Relaxed structures from a DFT study of atomic F adsorbed on 4H-SiC(000-1), with one H on each top C atom

They can include metastable forms and reference structures, such as a clean host or a free molecule. Learned potentials proposed many of the starting structures, and made any amorphous part.

A slab (C48FH24Si48, net moment 1 μB), relaxed in r2SCAN+rVV10 with the first 36 atoms held:
121
Lattice="10.6518 0 0 -5.3259 9.2248 0 0 0 28" pbc="T T F"
H 0 0 5
H 5.326 0 5
H 2.663 1.537 5
H 7.989 1.537 5
H 0 3.075 5
H 5.326 3.075 5
H -2.663 4.612 5
H 2.663 4.612 5
H 0 6.15 5
H 5.326 6.15 5
H -2.663 7.687 5
H 2.663 7.687 5
Si 0 0 6.491
Si 5.326 0 6.491
Si 2.663 1.537 6.491
Si 7.989 1.537 6.491
Si 0 3.075 6.491
Si 5.326 3.075 6.491
Si -2.663 4.612 6.491
Si 2.663 4.612 6.491
Si 0 6.15 6.491
Si 5.326 6.15 6.491
Si -2.663 7.687 6.491
Si 2.663 7.687 6.491
C 3.551 0 7.114
C 8.877 0 7.114
C 0.888 1.537 7.114
C 6.213 1.537 7.114
C -1.775 3.075 7.114
C 3.551 3.075 7.114
C 0.888 4.612 7.114
C 6.213 4.612 7.114
C -1.775 6.15 7.114
C 3.551 6.15 7.114
C -4.438 7.687 7.114
C 0.888 7.687 7.114
Si 3.551 0.001 9.005
Si 8.877 0 9.005
Si 0.888 1.538 9.005
Si 6.214 1.536 9.005
Si -1.775 3.074 9.005
Si 3.551 3.075 9.005
Si 0.887 4.612 9.005
Si 6.214 4.612 9.006
Si -1.775 6.15 9.005
Si 3.551 6.15 9.005
Si -4.438 7.687 9.005
Si 0.887 7.687 9.005
C 0.001 0.001 9.638
C 5.326 0 9.64
C 2.663 1.538 9.64
C 7.989 1.537 9.64
C 0 3.075 9.64
C 5.326 3.074 9.638
C -2.662 4.612 9.638
C 2.662 4.612 9.638
C 0 6.15 9.64
C 5.326 6.15 9.64
C -2.662 7.688 9.638
C 2.662 7.687 9.638
Si 0.002 0.005 11.521
Si 5.326 0 11.525
Si 2.664 1.538 11.525
Si 7.989 1.537 11.525
Si 0 3.075 11.525
Si 5.328 3.069 11.522
Si -2.659 4.607 11.522
Si 2.657 4.611 11.521
Si -0.001 6.15 11.525
Si 5.326 6.15 11.527
Si -2.659 7.692 11.521
Si 2.658 7.688 11.521
C 4.435 4.607 12.14
C -3.544 6.15 12.14
C 4.435 7.693 12.141
C 1.776 0 12.154
C 7.1 0 12.155
C -0.887 1.538 12.155
C 4.439 1.536 12.155
C 1.775 3.074 12.155
C 7.102 3.075 12.154
C -0.887 4.612 12.155
C 1.775 6.15 12.154
C -0.886 7.688 12.155
Si 1.776 -0.001 14.047
Si 7.1 0.002 14.048
Si -0.888 1.54 14.048
Si 4.438 1.535 14.048
Si 1.774 3.073 14.048
Si 7.101 3.076 14.048
Si -0.885 4.611 14.048
Si 4.427 4.592 14.044
Si -3.527 6.149 14.044
Si 1.776 6.149 14.047
Si -0.885 7.688 14.048
Si 4.428 7.705 14.045
C 5.327 6.149 14.473
C 0.001 0.002 14.645
C 5.326 -0.001 14.643
C 2.663 1.536 14.642
C 7.989 1.538 14.642
C 0 3.074 14.643
C 5.326 3.072 14.644
C -2.66 4.611 14.644
C 2.66 4.611 14.644
C 0.001 6.149 14.642
C -2.66 7.689 14.645
C 2.661 7.688 14.645
H -0.001 0 15.745
H 5.326 0 15.744
H 2.663 1.537 15.743
H 7.988 1.539 15.742
H 0 3.075 15.744
H 5.324 3.081 15.745
H 2.667 4.61 15.745
H 7.985 4.617 15.745
H 0 6.149 15.743
H -2.663 7.683 15.745
H 2.664 7.688 15.745
H 5.461 5.935 16.254
F 5.561 5.776 17.191

A slab (C48FH24Si48, net moment 1 μB), relaxed in r2SCAN+rVV10 with the first 36 atoms held:
121
Lattice="10.6518 0 0 -5.3259 9.2248 0 0 0 28" pbc="T T F"
H 0 0 5
H 5.326 0 5
H 2.663 1.537 5
H 7.989 1.537 5
H 0 3.075 5
H 5.326 3.075 5
H -2.663 4.612 5
H 2.663 4.612 5
H 0 6.15 5
H 5.326 6.15 5
H -2.663 7.687 5
H 2.663 7.687 5
Si 0 0 6.491
Si 5.326 0 6.491
Si 2.663 1.537 6.491
Si 7.989 1.537 6.491
Si 0 3.075 6.491
Si 5.326 3.075 6.491
Si -2.663 4.612 6.491
Si 2.663 4.612 6.491
Si 0 6.15 6.491
Si 5.326 6.15 6.491
Si -2.663 7.687 6.491
Si 2.663 7.687 6.491
C 3.551 0 7.114
C 8.877 0 7.114
C 0.888 1.537 7.114
C 6.213 1.537 7.114
C -1.775 3.075 7.114
C 3.551 3.075 7.114
C 0.888 4.612 7.114
C 6.213 4.612 7.114
C -1.775 6.15 7.114
C 3.551 6.15 7.114
C -4.438 7.687 7.114
C 0.888 7.687 7.114
Si 3.551 0.001 9.005
Si 0.888 1.536 9.005
Si 6.213 1.537 9.005
Si -1.775 3.075 9.005
Si 3.55 3.075 9.005
Si 0.888 4.612 9.005
Si 6.214 4.612 9.005
Si -1.775 6.15 9.005
Si 3.55 6.15 9.005
Si -4.438 7.687 9.005
Si 0.888 7.688 9.005
Si 3.551 9.224 9.005
C 0 0 9.64
C 5.326 0 9.64
C 2.663 1.537 9.64
C 7.989 1.537 9.638
C 0.001 3.074 9.638
C 5.325 3.075 9.638
C -2.663 4.612 9.64
C 2.663 4.612 9.64
C 5.325 6.15 9.638
C 0.001 6.15 9.638
C -2.662 7.688 9.638
C 2.663 7.687 9.64
Si 0.001 -0.001 11.525
Si 5.327 0 11.525
Si 2.663 1.537 11.525
Si 7.991 1.531 11.521
Si 0.004 3.07 11.521
Si 5.32 3.074 11.521
Si -2.663 4.613 11.526
Si 2.662 4.612 11.525
Si 0.004 6.154 11.521
Si 5.32 6.151 11.521
Si -2.661 7.693 11.521
Si 2.663 7.687 11.525
C 7.098 3.069 12.14
C -0.881 4.612 12.14
C -3.554 6.156 12.14
C 1.776 0.001 12.155
C -0.887 1.537 12.154
C 4.438 1.537 12.155
C 1.776 3.074 12.155
C 4.438 4.612 12.154
C 1.776 6.15 12.155
C -0.887 7.687 12.154
C 4.438 7.688 12.155
C 1.775 9.223 12.155
Si 1.775 0.002 14.048
Si -0.888 1.538 14.048
Si 4.437 1.535 14.048
Si 1.778 3.074 14.048
Si 7.09 3.054 14.043
Si -0.864 4.612 14.043
Si 4.439 4.612 14.047
Si -3.56 6.167 14.044
Si 1.778 6.15 14.048
Si -0.887 7.686 14.047
Si 4.437 7.689 14.048
Si 1.775 9.222 14.048
C -2.662 4.611 14.473
C 0 0 14.641
C 2.663 1.537 14.643
C 7.989 1.534 14.644
C 0.003 3.073 14.644
C 5.323 3.073 14.644
C 2.664 4.612 14.642
C 0.003 6.151 14.644
C 5.324 6.15 14.644
C -2.662 7.689 14.644
C 2.664 7.687 14.643
C 0 9.223 14.642
H -0.001 0.002 15.742
H 5.326 -0.001 15.742
H 2.663 1.537 15.744
H 7.987 1.544 15.745
H -0.005 3.079 15.745
H 5.33 3.073 15.745
H 2.664 4.612 15.742
H 0 6.145 15.745
H 5.327 6.15 15.745
H -2.664 7.686 15.745
H 2.663 7.687 15.744
H 8.096 4.402 16.254
F 8.174 4.245 17.193
